Relaxed structures from a DFT study of Al on Ge's site at the extrinsic stacking fault on (111) in Ge (Fd-3m)

They can include metastable forms, forms that only their symmetry keeps from distorting, and reference structures, such as a clean host or a free molecule. Many lattices were held, and may come from another functional. Learned potentials proposed many of the starting structures, and made any amorphous part.

A periodic cell with the fault and a point defect at one site (1 Al and 167 Ge atoms, charge -1), relaxed in r2SCAN:
168
Lattice="12.0491 -6.9566 0 0 13.9131 0 0 0 22.9983" pbc="T T T"
Ge 10.041 -3.478 2.437
Ge 0.001 0 2.44
Ge 4.017 0.003 2.443
Ge 8.033 0 2.44
Ge 2.012 3.476 2.443
Ge 6.022 3.476 2.443
Ge 10.042 3.479 2.437
Ge -0.001 6.956 2.437
Ge 4.017 6.955 2.44
Ge 8.035 6.956 2.437
Ge 2.009 10.433 2.437
Ge 6.025 10.433 2.437
Ge 8.034 -4.638 3.258
Ge 6.025 -1.163 3.258
Ge 10.042 -1.16 3.261
Ge -0.001 2.32 3.258
Ge 4.017 2.318 3.278
Ge 8.036 2.32 3.258
Ge 2.007 5.798 3.258
Ge 6.029 5.798 3.258
Ge 10.042 5.797 3.261
Ge 0.001 9.275 3.258
Ge 4.017 9.275 3.261
Ge 2.01 12.75 3.258
Ge 8.033 -4.639 5.717
Ge 2.007 -1.159 5.714
Ge 6.026 -1.159 5.714
Ge 10.043 -1.162 5.72
Ge 0.001 2.317 5.714
Ge 4.016 2.318 5.739
Ge 8.032 2.316 5.714
Ge 2.01 5.796 5.714
Ge 6.023 5.797 5.714
Ge 10.038 5.795 5.721
Ge 0 9.275 5.717
Ge 4.016 9.277 5.72
Ge 10.041 -5.797 6.541
Ge 4.017 -2.315 6.543
Ge 8.033 -2.32 6.541
Ge 1.995 1.151 6.549
Ge 6.039 1.151 6.55
Ge 10.042 1.159 6.541
Ge 0.004 4.636 6.543
Ge 8.03 4.635 6.543
Ge 4.017 4.653 6.549
Ge 2.008 8.116 6.541
Ge 6.026 8.116 6.541
Ge 0.001 11.593 6.541
Ge 4.017 -2.305 9.027
Ge 8.04 -2.329 9.024
Ge 2.011 1.16 9.02
Ge 6.022 1.161 9.021
Ge 10.053 1.157 9.024
Ge 0.013 4.63 9.027
Ge 4.017 4.634 9.02
Ge 8.021 4.631 9.027
Ge 12.043 4.628 9.024
Ge 2.004 8.126 9.024
Ge 6.029 8.126 9.024
Ge 10.03 8.114 9.024
Ge 12.047 -4.66 9.826
Ge 6.044 -1.152 9.825
Ge 10.048 -1.165 9.834
Al 4.015 2.318 9.831
Ge 8.035 2.297 9.825
Ge 2.025 5.808 9.826
Ge 6.007 5.809 9.825
Ge 10.033 5.792 9.834
Ge -0.001 9.274 9.839
Ge 4.016 9.284 9.834
Ge 8.032 9.274 9.839
Ge 1.989 12.761 9.825
Ge 8.034 -4.638 12.294
Ge 2.018 -1.152 12.286
Ge 6.018 -1.153 12.286
Ge 10.042 -1.16 12.291
Ge 0.012 2.322 12.286
Ge 4.019 2.319 12.281
Ge 8.024 2.322 12.286
Ge 2.012 5.786 12.286
Ge 6.024 5.786 12.286
Ge 10.042 5.797 12.292
Ge 0.001 9.275 12.294
Ge 4.018 9.275 12.291
Ge 6.025 -3.472 13.109
Ge 10.048 -3.482 13.109
Ge 0.003 0.001 13.108
Ge 4.017 0.018 13.128
Ge 8.03 0.001 13.108
Ge 2.025 3.468 13.128
Ge 6.009 3.468 13.128
Ge 10.035 3.474 13.109
Ge 0.006 6.952 13.109
Ge 4.017 6.952 13.108
Ge 8.027 6.952 13.109
Ge 2.009 10.441 13.109
Ge 6.025 -3.478 15.591
Ge 10.042 -3.48 15.591
Ge 0.001 0 15.591
Ge 4.017 -0.009 15.601
Ge 8.032 0 15.59
Ge 2.002 3.481 15.601
Ge 6.032 3.482 15.601
Ge 10.041 3.477 15.591
Ge 0.001 6.955 15.591
Ge 4.017 6.955 15.591
Ge 8.032 6.955 15.591
Ge 2.008 10.435 15.591
Ge 8.034 -4.638 16.415
Ge 6.027 -1.161 16.422
Ge 10.042 -1.16 16.415
Ge 0 2.317 16.422
Ge 4.018 2.318 16.414
Ge 8.036 2.317 16.422
Ge 2.01 5.798 16.422
Ge 6.026 5.799 16.422
Ge 10.042 5.797 16.415
Ge 0.001 9.275 16.415
Ge 4.017 9.275 16.415
Ge 2.008 12.752 16.422
Ge 8.033 -4.639 18.874
Ge 6.027 -1.161 18.878
Ge 10.042 -1.161 18.875
Ge -0.001 2.316 18.879
Ge 4.017 2.318 18.872
Ge 8.034 2.316 18.879
Ge 2.009 5.798 18.879
Ge 6.024 5.798 18.879
Ge 10.041 5.796 18.875
Ge 0 9.274 18.874
Ge 4.017 9.275 18.875
Ge 2.006 12.752 18.879
Ge 4.017 -2.319 19.697
Ge 8.035 -2.32 19.697
Ge 2.01 1.159 19.698
Ge 6.025 1.159 19.698
Ge 10.043 1.158 19.697
Ge 0.002 4.637 19.697
Ge 4.017 4.636 19.698
Ge 8.033 4.637 19.697
Ge 2.009 8.117 19.698
Ge 6.025 8.117 19.698
Ge 10.041 8.115 19.698
Ge 0 11.593 19.698
Ge 10.041 -5.798 22.156
Ge 4.017 -2.319 22.157
Ge 8.034 -2.32 22.156
Ge 2.009 1.159 22.157
Ge 6.025 1.159 22.157
Ge 10.042 1.158 22.156
Ge 0.001 4.636 22.157
Ge 4.017 4.636 22.158
Ge 8.033 4.636 22.157
Ge 2.009 8.115 22.156
Ge 6.025 8.115 22.156
Ge 0 11.593 22.156
Ge 6.026 -3.479 22.977
Ge 10.042 -3.479 22.977
Ge 0.001 -0.001 22.979
Ge 4.018 0 22.981
Ge 8.034 -0.001 22.978
Ge 2.01 3.477 22.981
Ge 6.025 3.477 22.982
Ge 10.043 3.478 22.977
Ge 0.001 6.956 22.977
Ge 4.018 6.956 22.979
Ge 8.034 6.956 22.977
Ge 2.009 10.433 22.977

A periodic cell with the fault and a point defect at one site (1 Al and 167 Ge atoms, charge -1), relaxed in r2SCAN:
168
Lattice="12.0491 -6.9566 0 0 13.9131 0 0 0 22.9983" pbc="T T T"
Ge 6.023 -3.477 2.444
Ge 10.036 -3.476 2.43
Ge 0.001 0 2.438
Ge 4.015 0 2.438
Ge 8.031 -0.001 2.444
Ge 2.008 3.476 2.438
Ge 6.029 3.48 2.43
Ge 10.042 3.479 2.443
Ge 0.001 6.954 2.444
Ge 4.015 6.954 2.444
Ge 8.035 6.956 2.444
Ge 2.008 10.428 2.429
Ge 12.041 -4.633 3.249
Ge 4.026 2.324 3.25
Ge 2.009 12.742 3.249
Ge 8.033 -4.636 3.261
Ge 6.022 -1.158 3.267
Ge 10.04 -1.161 3.261
Ge 8.033 2.32 3.261
Ge 2.009 5.793 3.268
Ge 6.027 5.796 3.261
Ge 10.045 5.798 3.267
Ge 0.002 9.274 3.261
Ge 4.015 9.274 3.261
Ge 8.037 -4.64 5.721
Ge 6.019 -1.157 5.729
Ge 10.044 -1.164 5.721
Ge 2.008 -1.144 5.699
Ge 0.013 2.31 5.7
Ge 4.002 2.31 5.7
Ge 8.028 2.316 5.721
Ge 2.008 5.791 5.729
Ge 6.021 5.793 5.721
Ge 10.045 5.799 5.729
Ge 0.001 9.279 5.721
Ge 4.015 9.28 5.721
Ge 10.051 -5.79 6.547
Ge 8.031 -2.318 6.542
Ge 2.007 1.159 6.54
Ge 6.015 1.167 6.547
Ge 10.041 1.159 6.54
Ge -0.001 4.625 6.548
Ge 4.019 4.625 6.547
Ge 8.034 4.638 6.542
Ge 2.009 8.114 6.542
Ge 6.025 8.116 6.54
Ge 0.011 11.598 6.547
Ge 4.005 11.599 6.548
Ge 10.04 -5.776 9.034
Ge 8.026 -2.315 9.025
Ge 12.03 -2.329 9.034
Al 2.009 1.158 9.01
Ge 6.026 1.181 9.034
Ge 10.041 1.16 9.022
Ge 4.036 4.628 9.034
Ge 8.04 4.641 9.025
Ge 2.009 8.107 9.025
Ge 6.025 8.116 9.022
Ge 0.018 11.581 9.033
Ge 3.999 11.581 9.034
Ge 2.007 -1.151 9.835
Ge 6.012 -1.154 9.829
Ge 10.033 -1.152 9.835
Ge 0.008 2.313 9.835
Ge 4.008 2.314 9.835
Ge 8.042 2.32 9.835
Ge 12.046 2.308 9.835
Ge 2.008 5.783 9.829
Ge 6.031 5.804 9.835
Ge 10.052 5.802 9.829
Ge 4.019 9.265 9.835
Ge 8.022 9.276 9.835
Ge 8.033 -4.634 12.292
Ge 12.032 -4.628 12.28
Ge 6.02 -1.156 12.287
Ge 10.039 -1.16 12.292
Ge 4.035 2.329 12.281
Ge 8.035 2.323 12.292
Ge 2.009 5.791 12.287
Ge 6.03 5.796 12.292
Ge 10.048 5.8 12.287
Ge 0.004 9.273 12.292
Ge 4.015 9.272 12.292
Ge 2.009 12.733 12.281
Ge 6.022 -3.477 13.11
Ge 10.038 -3.476 13.127
Ge 0.009 0.005 13.103
Ge 4.008 0.004 13.103
Ge 8.03 0.001 13.111
Ge 2.008 3.468 13.103
Ge 6.029 3.48 13.127
Ge 10.045 3.479 13.111
Ge 0 6.953 13.11
Ge 4.017 6.952 13.111
Ge 8.036 6.958 13.111
Ge 2.009 10.43 13.127
Ge 6.024 -3.478 15.592
Ge 10.036 -3.475 15.602
Ge 0.001 0 15.584
Ge 4.016 0 15.584
Ge 8.032 0 15.592
Ge 2.009 3.477 15.584
Ge 6.031 3.481 15.602
Ge 10.043 3.478 15.592
Ge 0 6.955 15.592
Ge 4.017 6.955 15.592
Ge 8.034 6.957 15.592
Ge 2.009 10.427 15.602
Ge 2.009 -1.16 16.414
Ge 6.023 -1.158 16.414
Ge 10.041 -1.157 16.422
Ge 0.001 2.319 16.414
Ge 4.018 2.319 16.414
Ge 8.037 2.318 16.421
Ge 2.01 5.794 16.414
Ge 6.027 5.8 16.421
Ge 10.045 5.798 16.414
Ge -0.001 9.273 16.422
Ge 4.02 9.273 16.421
Ge 8.031 9.275 16.422
Ge 2.009 -1.16 18.873
Ge 6.024 -1.16 18.872
Ge 10.041 -1.158 18.879
Ge 0.001 2.318 18.873
Ge 4.017 2.318 18.873
Ge 8.035 2.317 18.879
Ge 2.008 5.795 18.872
Ge 6.026 5.799 18.879
Ge 10.043 5.797 18.872
Ge -0.001 9.273 18.879
Ge 4.019 9.273 18.879
Ge 8.031 9.274 18.879
Ge 10.042 -5.798 19.696
Ge 4.017 -2.319 19.696
Ge 8.032 -2.318 19.695
Ge 2.009 1.159 19.697
Ge 6.025 1.159 19.695
Ge 10.042 1.159 19.705
Ge 0.001 4.637 19.696
Ge 4.017 4.637 19.695
Ge 8.036 4.639 19.695
Ge 2.009 8.113 19.695
Ge 6.026 8.115 19.705
Ge 0.001 11.594 19.695
Ge 10.041 -5.797 22.155
Ge 4.016 -2.32 22.155
Ge 8.03 -2.318 22.153
Ge 2.009 1.159 22.157
Ge 6.025 1.159 22.155
Ge 10.041 1.159 22.163
Ge 0 4.637 22.155
Ge 4.017 4.637 22.155
Ge 8.037 4.639 22.153
Ge 2.009 8.111 22.153
Ge 6.025 8.115 22.164
Ge 0.001 11.593 22.154
Ge 6.024 -3.477 22.982
Ge 10.037 -3.476 22.972
Ge 0 -0.001 22.978
Ge 4.018 -0.001 22.978
Ge 8.032 0 22.981
Ge 2.009 3.479 22.978
Ge 6.03 3.48 22.971
Ge 10.043 3.479 22.981
Ge 0.002 6.954 22.982
Ge 4.016 6.954 22.982
Ge 8.036 6.956 22.982
Ge 2.009 10.429 22.971

A periodic cell with the fault and a point defect at one site (1 Al and 167 Ge atoms, charge -1), relaxed in r2SCAN:
168
Lattice="12.0491 -6.9566 0 0 13.9131 0 0 0 22.9983" pbc="T T T"
Ge 6.022 -3.476 2.443
Ge 10.038 -3.477 2.428
Ge 8.029 0 2.443
Ge 2.008 3.468 2.45
Ge 6.027 3.48 2.428
Ge 10.043 3.48 2.443
Ge 0.001 6.953 2.443
Ge 4.015 6.953 2.443
Ge 8.036 6.957 2.443
Ge 2.008 10.43 2.428
Ge 0.008 0.004 2.45
Ge 4.008 0.004 2.45
Ge 8.032 -4.635 3.258
Ge 12.032 -4.628 3.269
Ge 6.019 -1.156 3.264
Ge 10.038 -1.16 3.258
Ge 4.034 2.328 3.27
Ge 8.034 2.322 3.258
Ge 2.009 5.79 3.264
Ge 6.028 5.796 3.258
Ge 10.047 5.8 3.264
Ge 0.003 9.273 3.258
Ge 4.015 9.273 3.258
Ge 2.009 12.733 3.27
Ge 2.008 -1.151 5.718
Ge 6.012 -1.153 5.726
Ge 10.034 -1.153 5.719
Ge 0.007 2.314 5.718
Ge 4.009 2.314 5.718
Ge 8.043 2.32 5.719
Ge 12.046 2.309 5.719
Ge 2.008 5.783 5.726
Ge 6.031 5.805 5.719
Ge 10.051 5.803 5.726
Ge 4.02 9.264 5.719
Ge 8.023 9.277 5.719
Ge 10.04 -5.776 6.522
Ge 8.026 -2.315 6.531
Ge 12.03 -2.329 6.522
Al 2.007 1.16 6.544
Ge 6.027 1.181 6.522
Ge 10.042 1.159 6.534
Ge 4.037 4.628 6.522
Ge 8.039 4.641 6.531
Ge 2.008 8.107 6.531
Ge 6.026 8.116 6.534
Ge 0.018 11.582 6.522
Ge 3.999 11.581 6.522
Ge 10.051 -5.79 9.009
Ge 8.031 -2.318 9.013
Ge 12.048 -2.332 9.008
Ge 2.009 1.158 9.015
Ge 6.015 1.167 9.009
Ge 10.041 1.159 9.016
Ge 4.019 4.625 9.009
Ge 8.035 4.638 9.014
Ge 2.008 8.113 9.014
Ge 6.025 8.116 9.016
Ge 0.012 11.598 9.009
Ge 4.005 11.598 9.009
Ge 8.037 -4.64 9.833
Ge 6.019 -1.157 9.827
Ge 10.044 -1.165 9.833
Ge 8.027 2.317 9.834
Ge 2.008 5.79 9.827
Ge 6.02 5.793 9.834
Ge 10.046 5.799 9.827
Ge 0.001 9.279 9.833
Ge 4.014 9.279 9.833
Ge 2.008 -1.144 9.855
Ge 0.014 2.309 9.855
Ge 4.001 2.309 9.855
Ge 8.034 -4.636 12.289
Ge 12.041 -4.632 12.301
Ge 6.023 -1.157 12.285
Ge 10.041 -1.16 12.289
Ge 4.028 2.324 12.3
Ge 8.035 2.321 12.29
Ge 2.01 5.793 12.285
Ge 6.028 5.796 12.29
Ge 10.046 5.799 12.285
Ge 0.003 9.274 12.289
Ge 4.017 9.274 12.289
Ge 2.01 12.743 12.301
Ge 6.024 -3.478 13.11
Ge 10.037 -3.476 13.124
Ge 0.003 0.001 13.115
Ge 4.015 0.001 13.115
Ge 8.032 0.001 13.111
Ge 2.009 3.475 13.115
Ge 6.03 3.481 13.124
Ge 10.044 3.479 13.111
Ge 0.001 6.954 13.11
Ge 4.017 6.954 13.111
Ge 8.035 6.957 13.111
Ge 2.009 10.429 13.124
Ge 6.024 -3.478 15.592
Ge 10.038 -3.476 15.602
Ge 0 -0.001 15.594
Ge 4.018 -0.001 15.594
Ge 8.033 0 15.592
Ge 2.009 3.479 15.594
Ge 6.029 3.48 15.602
Ge 10.043 3.478 15.593
Ge 0.001 6.955 15.592
Ge 4.017 6.955 15.592
Ge 8.035 6.957 15.593
Ge 2.009 10.43 15.602
Ge 8.032 -4.638 16.421
Ge 2.01 -1.16 16.42
Ge 6.025 -1.159 16.418
Ge 10.042 -1.157 16.421
Ge 0.001 2.319 16.42
Ge 4.018 2.319 16.42
Ge 8.037 2.318 16.421
Ge 2.01 5.796 16.418
Ge 6.027 5.8 16.422
Ge 10.043 5.797 16.418
Ge 0 9.273 16.421
Ge 4.02 9.273 16.421
Ge 8.032 -4.638 18.88
Ge 2.009 -1.159 18.878
Ge 6.024 -1.159 18.875
Ge 10.041 -1.158 18.88
Ge 0.001 2.318 18.878
Ge 4.017 2.318 18.878
Ge 8.034 2.318 18.88
Ge 2.008 5.795 18.875
Ge 6.025 5.798 18.88
Ge 10.043 5.798 18.876
Ge 0 9.274 18.88
Ge 4.018 9.274 18.88
Ge 10.042 -5.797 19.699
Ge 4.017 -2.318 19.699
Ge 8.031 -2.317 19.696
Ge 2.009 1.159 19.702
Ge 6.025 1.159 19.699
Ge 10.042 1.16 19.704
Ge 0.001 4.637 19.699
Ge 4.017 4.638 19.699
Ge 8.037 4.639 19.696
Ge 2.009 8.113 19.696
Ge 6.026 8.116 19.704
Ge 0.001 11.594 19.699
Ge 10.043 -5.797 22.159
Ge 4.015 -2.317 22.159
Ge 8.029 -2.316 22.153
Ge 2.009 1.159 22.162
Ge 6.023 1.159 22.159
Ge 10.041 1.159 22.163
Ge 0.001 4.635 22.159
Ge 4.016 4.636 22.159
Ge 8.038 4.64 22.153
Ge 2.009 8.11 22.153
Ge 6.025 8.116 22.162
Ge 0.002 11.595 22.159
Ge 6.023 -3.477 22.981
Ge 10.035 -3.475 22.971
Ge 0.002 0 22.988
Ge 4.017 0 22.988
Ge 8.031 0.001 22.981
Ge 2.009 3.477 22.988
Ge 6.032 3.482 22.971
Ge 10.044 3.479 22.981
Ge 0.001 6.954 22.981
Ge 4.017 6.954 22.981
Ge 8.036 6.958 22.981
Ge 2.009 10.427 22.972

A periodic cell with the fault and a point defect at one site (1 Al and 167 Ge atoms, charge -1), relaxed in r2SCAN:
168
Lattice="12.0491 -6.9566 0 0 13.9131 0 0 0 22.9983" pbc="T T T"
Ge 6.023 -3.472 2.444
Ge 10.047 -3.481 2.444
Ge 0.003 0.002 2.446
Ge 4.016 0.018 2.426
Ge 8.03 0.002 2.446
Ge 2.024 3.469 2.427
Ge 6.009 3.469 2.427
Ge 10.035 3.476 2.444
Ge 0.005 6.952 2.444
Ge 4.016 6.953 2.446
Ge 8.027 6.952 2.444
Ge 2.009 10.441 2.443
Ge 8.033 -4.638 3.255
Ge 2.016 -1.152 3.265
Ge 6.017 -1.153 3.265
Ge 10.041 -1.159 3.26
Ge 0.01 2.322 3.265
Ge 4.017 2.319 3.268
Ge 8.023 2.323 3.265
Ge 2.01 5.787 3.265
Ge 6.023 5.787 3.265
Ge 10.042 5.798 3.26
Ge 0 9.276 3.255
Ge 4.017 9.275 3.26
Ge 12.047 -4.659 5.729
Ge 8.033 -4.638 5.715
Ge 6.044 -1.151 5.729
Ge 10.048 -1.164 5.721
Al 4.016 2.319 5.723
Ge 8.035 2.297 5.729
Ge 2.025 5.809 5.729
Ge 6.007 5.81 5.729
Ge 10.033 5.792 5.721
Ge 0 9.275 5.715
Ge 4.016 9.284 5.721
Ge 1.989 12.761 5.729
Ge 4.017 -2.305 6.528
Ge 8.04 -2.328 6.531
Ge 2.012 1.161 6.534
Ge 6.022 1.161 6.535
Ge 10.053 1.158 6.531
Ge 0.013 4.631 6.528
Ge 4.018 4.634 6.535
Ge 8.021 4.631 6.528
Ge 12.043 4.628 6.531
Ge 2.004 8.126 6.531
Ge 6.03 8.127 6.531
Ge 10.03 8.115 6.531
Ge 10.041 -5.797 9.014
Ge 4.017 -2.315 9.012
Ge 8.033 -2.32 9.014
Ge 1.996 1.152 9.006
Ge 6.039 1.152 9.006
Ge 10.042 1.16 9.014
Ge 0.004 4.636 9.012
Ge 8.03 4.636 9.012
Ge 4.017 4.653 9.006
Ge 2.008 8.116 9.014
Ge 6.026 8.117 9.014
Ge 0.001 11.594 9.014
Ge 8.033 -4.638 9.837
Ge 2.007 -1.159 9.84
Ge 6.025 -1.159 9.841
Ge 10.044 -1.162 9.834
Ge 0.001 2.317 9.841
Ge 4.016 2.318 9.816
Ge 8.032 2.317 9.841
Ge 2.01 5.797 9.841
Ge 6.023 5.797 9.841
Ge 10.038 5.795 9.833
Ge 0 9.275 9.837
Ge 4.016 9.278 9.834
Ge 8.035 -4.637 12.292
Ge 6.026 -1.162 12.292
Ge 10.042 -1.159 12.29
Ge -0.001 2.322 12.293
Ge 4.018 2.319 12.273
Ge 8.037 2.322 12.293
Ge 2.006 5.799 12.293
Ge 6.03 5.799 12.293
Ge 10.043 5.798 12.289
Ge 0.002 9.276 12.292
Ge 4.018 9.275 12.289
Ge 2.011 12.75 12.292
Ge 10.04 -3.477 13.117
Ge 0.002 0 13.111
Ge 4.017 0.003 13.111
Ge 8.033 0.001 13.112
Ge 2.012 3.477 13.111
Ge 6.022 3.477 13.111
Ge 10.043 3.48 13.117
Ge -0.001 6.957 13.117
Ge 4.017 6.955 13.112
Ge 8.036 6.957 13.117
Ge 2.009 10.432 13.117
Ge 6.025 10.433 13.117
Ge 10.04 -3.477 15.597
Ge 0.001 0 15.591
Ge 4.017 0 15.592
Ge 8.032 0 15.592
Ge 12.048 0 15.596
Ge 2.009 3.478 15.592
Ge 6.025 3.478 15.592
Ge 10.043 3.479 15.597
Ge 4.017 6.955 15.592
Ge 8.035 6.957 15.597
Ge 2.009 10.433 15.597
Ge 6.025 10.433 15.596
Ge 8.034 -4.638 16.423
Ge 2.01 -1.159 16.418
Ge 6.025 -1.159 16.418
Ge 10.039 -1.158 16.419
Ge 0.001 2.319 16.418
Ge 4.018 2.319 16.419
Ge 8.034 2.319 16.418
Ge 2.009 5.797 16.418
Ge 6.026 5.797 16.418
Ge 10.045 5.799 16.419
Ge 0.001 9.276 16.423
Ge 4.018 9.272 16.419
Ge 8.033 -4.638 18.881
Ge 2.008 -1.159 18.876
Ge 6.024 -1.16 18.877
Ge 10.038 -1.157 18.876
Ge 0 2.319 18.877
Ge 4.017 2.319 18.878
Ge 8.032 2.319 18.877
Ge 2.008 5.797 18.877
Ge 6.025 5.797 18.876
Ge 10.044 5.799 18.876
Ge 0 9.275 18.881
Ge 4.017 9.271 18.876
Ge 10.042 -5.796 19.701
Ge 8.032 -2.318 19.701
Ge 12.046 -2.316 19.693
Ge 2.008 1.159 19.699
Ge 6.026 1.159 19.7
Ge 10.04 1.16 19.701
Ge 4.017 4.639 19.699
Ge 8.037 4.64 19.693
Ge 2.009 8.115 19.701
Ge 6.025 8.115 19.701
Ge 0.002 11.595 19.701
Ge 4.017 11.59 19.693
Ge 12.045 -2.317 22.149
Ge 8.037 4.64 22.149
Ge 4.016 11.59 22.149
Ge 10.042 -5.796 22.161
Ge 8.032 -2.318 22.161
Ge 2.01 1.16 22.159
Ge 6.023 1.16 22.159
Ge 10.039 1.16 22.161
Ge 4.016 4.636 22.158
Ge 2.008 8.115 22.161
Ge 6.024 8.115 22.161
Ge 0.001 11.595 22.161
Ge 6.024 -3.478 22.981
Ge 10.042 -3.476 22.981
Ge 0.002 0.001 22.984
Ge 4.017 -0.01 22.973
Ge 8.031 0.001 22.984
Ge 2 3.484 22.973
Ge 6.034 3.484 22.973
Ge 10.041 3.48 22.981
Ge -0.001 6.956 22.981
Ge 4.017 6.955 22.983
Ge 8.034 6.956 22.981
Ge 2.01 10.435 22.981

A periodic cell with the fault and a point defect at one site (1 Al and 167 Ge atoms, charge -1), relaxed in r2SCAN:
168
Lattice="12.0491 -6.9566 0 0 13.9131 0 0 0 22.9983" pbc="T T T"
Ge 6.033 -3.483 2.443
Al 0.001 0 2.439
Ge 8.034 0 2.441
Ge 6.018 3.474 2.443
Ge 0.001 6.965 2.443
Ge 4.018 6.956 2.441
Ge 10.059 -3.467 2.452
Ge 4.019 -0.02 2.452
Ge 1.993 3.489 2.452
Ge 10.024 3.487 2.452
Ge 8.033 6.937 2.452
Ge 2.027 10.444 2.453
Ge 8.046 -4.644 3.247
Ge 4.008 2.313 3.247
Ge 0.002 9.288 3.247
Ge 2.004 -1.155 3.252
Ge 6.036 -1.161 3.251
Ge 10.04 -1.15 3.251
Ge 0.002 2.312 3.252
Ge 8.028 2.312 3.25
Ge 2.013 5.806 3.251
Ge 6.017 5.796 3.251
Ge 10.049 5.801 3.252
Ge 4.025 9.269 3.25
Ge 8.04 -4.641 5.708
Ge 2.028 -1.17 5.702
Ge 6.028 -1.163 5.712
Ge 10.045 -1.157 5.712
Ge 0.002 2.339 5.702
Ge 4.013 2.316 5.709
Ge 8.031 2.319 5.712
Ge 2.008 5.8 5.712
Ge 6.026 5.793 5.712
Ge 10.025 5.787 5.702
Ge 0.002 9.281 5.709
Ge 4.022 9.276 5.712
Ge 10.052 -5.802 6.525
Ge 4.023 -2.321 6.547
Ge 8.038 -2.32 6.532
Ge 2.003 1.155 6.525
Ge 6.025 1.158 6.532
Ge 10.043 1.163 6.532
Ge 0.003 4.642 6.547
Ge 4.017 4.637 6.532
Ge 8.032 4.636 6.547
Ge 2.011 8.119 6.532
Ge 6.03 8.115 6.532
Ge 0.003 11.604 6.525
Ge 10.044 -5.798 9.006
Ge 4.024 -2.322 9.023
Ge 8.037 -2.32 9.013
Ge 2.01 1.159 9.006
Ge 6.025 1.158 9.013
Ge 10.043 1.161 9.013
Ge 0.003 4.644 9.022
Ge 4.017 4.637 9.013
Ge 8.029 4.634 9.023
Ge 2.011 8.118 9.013
Ge 6.028 8.115 9.013
Ge 0.002 11.595 9.006
Ge 8.037 -4.64 9.836
Ge 2.01 -1.16 9.835
Ge 6.029 -1.16 9.841
Ge 10.041 -1.158 9.841
Ge 0.001 2.319 9.835
Ge 4.016 2.317 9.836
Ge 8.033 2.315 9.841
Ge 2.012 5.799 9.841
Ge 6.023 5.797 9.841
Ge 10.042 5.796 9.835
Ge 0.002 9.277 9.836
Ge 4.019 9.272 9.841
Ge 8.034 -4.638 12.291
Ge 2.009 -1.159 12.29
Ge 6.028 -1.158 12.293
Ge 10.041 -1.159 12.293
Ge 0.002 2.318 12.289
Ge 4.018 2.319 12.291
Ge 8.035 2.316 12.294
Ge 2.012 5.798 12.293
Ge 6.025 5.799 12.294
Ge 10.043 5.797 12.29
Ge 0.002 9.275 12.291
Ge 4.018 9.273 12.294
Ge 6.024 -3.478 13.113
Ge 10.042 -3.479 13.115
Ge 0.001 -0.001 13.116
Ge 4.017 -0.001 13.115
Ge 8.034 -0.001 13.122
Ge 2.009 3.478 13.115
Ge 6.027 3.478 13.113
Ge 10.042 3.478 13.115
Ge 0.001 6.955 13.113
Ge 4.017 6.956 13.122
Ge 8.034 6.956 13.115
Ge 2.009 10.435 13.115
Ge 6.021 -3.477 15.593
Ge 10.04 -3.479 15.596
Ge -0.001 -0.001 15.597
Ge 4.015 0 15.596
Ge 8.032 -0.001 15.601
Ge 2.008 3.477 15.596
Ge 6.027 3.479 15.593
Ge 10.04 3.477 15.596
Ge -0.001 6.952 15.593
Ge 4.016 6.956 15.601
Ge 8.032 6.956 15.596
Ge 2.007 10.434 15.596
Ge 8.028 -4.636 16.416
Ge 2.009 -1.16 16.422
Ge 6.023 -1.16 16.424
Ge 10.041 -1.161 16.424
Ge 0 2.319 16.422
Ge 4.02 2.321 16.416
Ge 8.033 2.319 16.424
Ge 2.008 5.796 16.424
Ge 6.026 5.797 16.424
Ge 10.04 5.796 16.422
Ge 0 9.27 16.416
Ge 4.015 9.276 16.424
Ge 12.047 -4.64 18.88
Ge 6.022 -1.16 18.883
Ge 10.04 -1.161 18.883
Ge 4.019 2.321 18.872
Ge 8.032 2.319 18.883
Ge 12.048 2.313 18.872
Ge 2.006 5.795 18.883
Ge 6.024 5.797 18.883
Ge 10.041 5.797 18.881
Ge 4.014 9.276 18.883
Ge 8.027 9.277 18.871
Ge 2.005 12.754 18.881
Ge 10.03 -5.792 19.693
Ge 4.013 -2.318 19.705
Ge 8.031 -2.32 19.702
Ge 2.016 1.165 19.693
Ge 6.023 1.16 19.703
Ge 10.041 1.159 19.702
Ge -0.001 4.635 19.705
Ge 4.016 4.637 19.702
Ge 8.034 4.638 19.705
Ge 12.048 4.626 19.694
Ge 2.006 8.115 19.702
Ge 6.024 8.117 19.702
Ge 10.055 -5.806 22.145
Ge 1.993 1.151 22.145
Ge 0 11.611 22.145
Ge 4.013 -2.317 22.165
Ge 8.038 -2.323 22.164
Ge 6.018 1.156 22.164
Ge 10.041 1.165 22.164
Ge 0 4.634 22.166
Ge 4.011 4.634 22.164
Ge 8.036 4.639 22.166
Ge 2.007 8.122 22.164
Ge 6.03 8.113 22.164
Ge 6.024 -3.478 22.98
Ge 10.043 -3.488 22.985
Ge 0 0 22.984
Ge 4.007 0.003 22.985
Ge 8.033 0 22.978
Ge 2.006 3.468 22.985
Ge 6.025 3.479 22.98
Ge 10.049 3.485 22.985
Ge 0 6.956 22.98
Ge 4.016 6.957 22.978
Ge 8.043 6.96 22.985
Ge 2.001 10.442 22.986
